Relaxed structures: Fm-3m SrS(100) on F-43m TiNiSn(110)

4 cells of SrS(100) on 3 of TiNiSn(110), with [001] along [001]; the film is strained by +3.8% and −2.2% in the plane and +0.0% along its normal. The learned potential PET-MAD placed the film on the substrate, for up to three pairs of terminations. DFT then relaxed up to 6 Å on each side of the interface, with the rest of the substrate held and the rest of the film rigid, and the same atoms of each slab alone.

The interface (33 Ni, 24 S, 33 Sn, 24 Sr and 33 Ti atoms), relaxed in r2SCAN+rVV10:
147
Lattice="0 5.8931 0 -12.5012 0 0 0 0 51.84" pbc="T T F"
Sn -12.5 2.871 6.578
Sn -8.333 2.871 6.578
Sn -4.166 2.871 6.578
Ni -10.417 4.353 6.853
Ni -6.25 4.353 6.853
Ni -2.083 4.353 6.853
Ti -8.333 5.792 6.865
Ti -4.166 5.792 6.865
Ti 0.001 5.792 6.865
Sn -10.417 0.012 8.841
Sn -6.25 0.012 8.841
Sn -2.083 0.012 8.841
Ni -8.334 1.463 8.801
Ni -4.167 1.463 8.801
Ni 0 1.463 8.801
Ti -10.415 2.945 8.77
Ti -6.248 2.945 8.77
Ti -2.081 2.945 8.77
Ti -12.5 0.003 10.899
Ti -8.333 0.003 10.899
Ti -4.166 0.003 10.899
Sn -8.335 2.948 10.877
Sn -4.167 2.948 10.877
Sn 0 2.948 10.877
Ni -10.417 4.418 10.896
Ni -6.25 4.418 10.896
Ni -2.083 4.418 10.896
Sn -10.418 0 12.962
Sn -6.251 0 12.962
Sn -2.083 0 12.962
Ni -8.334 1.473 12.962
Ni -4.167 1.473 12.962
Ni 0 1.473 12.962
Ti -10.418 2.947 12.962
Ti -6.251 2.947 12.962
Ti -2.083 2.947 12.962
Ti -8.334 0 15.045
Ti -4.167 0 15.045
Ti 0 0 15.045
Sn -8.334 2.947 15.045
Sn -4.167 2.947 15.045
Sn 0 2.947 15.045
Ni -10.418 4.42 15.045
Ni -6.251 4.42 15.045
Ni -2.083 4.42 15.045
Sn -10.418 0 17.129
Sn -6.251 0 17.129
Sn -2.083 0 17.129
Ni -8.334 1.473 17.129
Ni -4.167 1.473 17.129
Ni 0 1.473 17.129
Ti -10.418 2.947 17.129
Ti -6.251 2.947 17.129
Ti -2.083 2.947 17.129
Ti -8.334 0 19.212
Ti -4.167 0 19.212
Ti 0 0 19.212
Sn -8.334 2.947 19.212
Sn -4.167 2.947 19.212
Sn 0 2.947 19.212
Ni -10.418 4.42 19.212
Ni -6.251 4.42 19.212
Ni -2.083 4.42 19.212
Sn -10.418 0 21.296
Sn -6.251 0 21.296
Sn -2.083 0 21.296
Ni -8.334 1.473 21.296
Ni -4.167 1.473 21.296
Ni 0 1.473 21.296
Ti -10.418 2.947 21.296
Ti -6.251 2.947 21.296
Ti -2.083 2.947 21.296
Ni -10.418 4.397 23.328
Ti -4.168 0.009 23.404
Sn -8.315 2.947 23.356
Sn -0.021 2.947 23.356
Sn -4.168 2.95 23.403
Ni -6.239 4.441 23.41
Ni -2.096 4.441 23.411
Ti -8.313 5.88 23.361
Ti -0.021 5.88 23.361
Sn -10.417 0.029 25.345
Ni -8.32 1.428 25.392
Ni -0.016 1.428 25.393
Ti -10.419 2.941 25.372
Sn -6.236 0.006 25.531
Sn -2.1 0.006 25.531
Ni -4.168 1.514 25.521
Ti -6.304 2.97 25.498
Ti -2.032 2.971 25.498
Ni -10.419 4.452 27.324
Sn -4.167 3.237 27.409
Sn -12.413 2.866 27.48
Sn -8.427 2.861 27.479
Ti -12.42 5.828 27.471
Ti -8.417 5.822 27.478
Ti -4.168 0.283 27.622
Ni -6.335 4.543 27.716
Ni -2.003 4.55 27.721
S -7.208 4.859 29.954
S -1.143 4.851 29.965
S -4.175 1.441 30.174
Sr -7.256 1.827 30.301
Sr -1.095 1.821 30.298
Sr -10.427 4.511 30.262
Sr -4.175 4.474 30.421
S -10.426 1.56 30.499
Sr -4.176 1.633 33.293
Sr -10.428 1.672 33.311
S -7.251 1.738 33.281
S -1.103 1.736 33.28
S -10.427 4.614 33.307
S -4.178 4.58 33.313
Sr -7.333 4.685 33.261
Sr -1.021 4.683 33.258
S -10.428 1.695 36.284
Sr -7.302 1.695 36.284
S -4.177 1.695 36.284
Sr -1.052 1.695 36.284
Sr -10.428 4.641 36.284
S -7.302 4.641 36.284
Sr -4.177 4.641 36.284
S -1.052 4.641 36.284
Sr -10.428 1.695 39.296
S -7.302 1.695 39.296
Sr -4.177 1.695 39.296
S -1.052 1.695 39.296
S -10.428 4.641 39.296
Sr -7.302 4.641 39.296
S -4.177 4.641 39.296
Sr -1.052 4.641 39.296
S -10.427 1.699 42.295
Sr -7.294 1.697 42.311
S -4.176 1.699 42.295
Sr -1.044 1.697 42.311
Sr -10.42 4.644 42.311
S -7.301 4.646 42.295
Sr -4.169 4.644 42.311
S -1.051 4.646 42.295
Sr -10.425 1.696 45.243
Sr -4.174 1.696 45.243
Sr -7.3 4.642 45.243
Sr -1.049 4.642 45.243
S -7.299 1.697 45.291
S -1.048 1.697 45.291
S -10.424 4.644 45.291
S -4.173 4.644 45.291

The strained slab of Fm-3m SrS(100) alone (24 S and 24 Sr atoms), relaxed in r2SCAN+rVV10:
48
Lattice="0 5.8931 0 -12.5012 0 0 0 0 28.8" pbc="T T F"
S -10.43 1.692 6.896
Sr -7.308 1.69 6.946
S -4.179 1.691 6.898
Sr -1.055 1.69 6.945
Sr -10.428 4.637 6.946
S -7.306 4.637 6.896
Sr -4.18 4.637 6.945
S -1.055 4.638 6.897
Sr -10.434 1.691 9.88
S -7.307 1.693 9.897
Sr -4.182 1.691 9.879
S -1.056 1.693 9.897
S -10.432 4.639 9.898
Sr -7.305 4.638 9.88
S -4.181 4.639 9.897
Sr -1.055 4.638 9.879
S -10.434 1.69 12.897
Sr -7.308 1.69 12.897
S -4.183 1.69 12.897
Sr -1.058 1.69 12.897
Sr -10.434 4.637 12.897
S -7.308 4.637 12.897
Sr -4.183 4.637 12.897
S -1.058 4.637 12.897
Sr -10.434 1.69 15.909
S -7.308 1.69 15.909
Sr -4.183 1.69 15.909
S -1.058 1.69 15.909
S -10.434 4.637 15.909
Sr -7.308 4.637 15.909
S -4.183 4.637 15.909
Sr -1.058 4.637 15.909
S -10.433 1.695 18.908
Sr -7.301 1.693 18.924
S -4.182 1.695 18.908
Sr -1.05 1.693 18.924
Sr -10.426 4.639 18.924
S -7.308 4.641 18.908
Sr -4.175 4.639 18.924
S -1.057 4.641 18.908
Sr -10.431 1.692 21.856
S -7.305 1.693 21.904
Sr -4.181 1.692 21.856
S -1.054 1.693 21.904
S -10.43 4.64 21.904
Sr -7.306 4.638 21.856
S -4.18 4.64 21.904
Sr -1.055 4.638 21.856
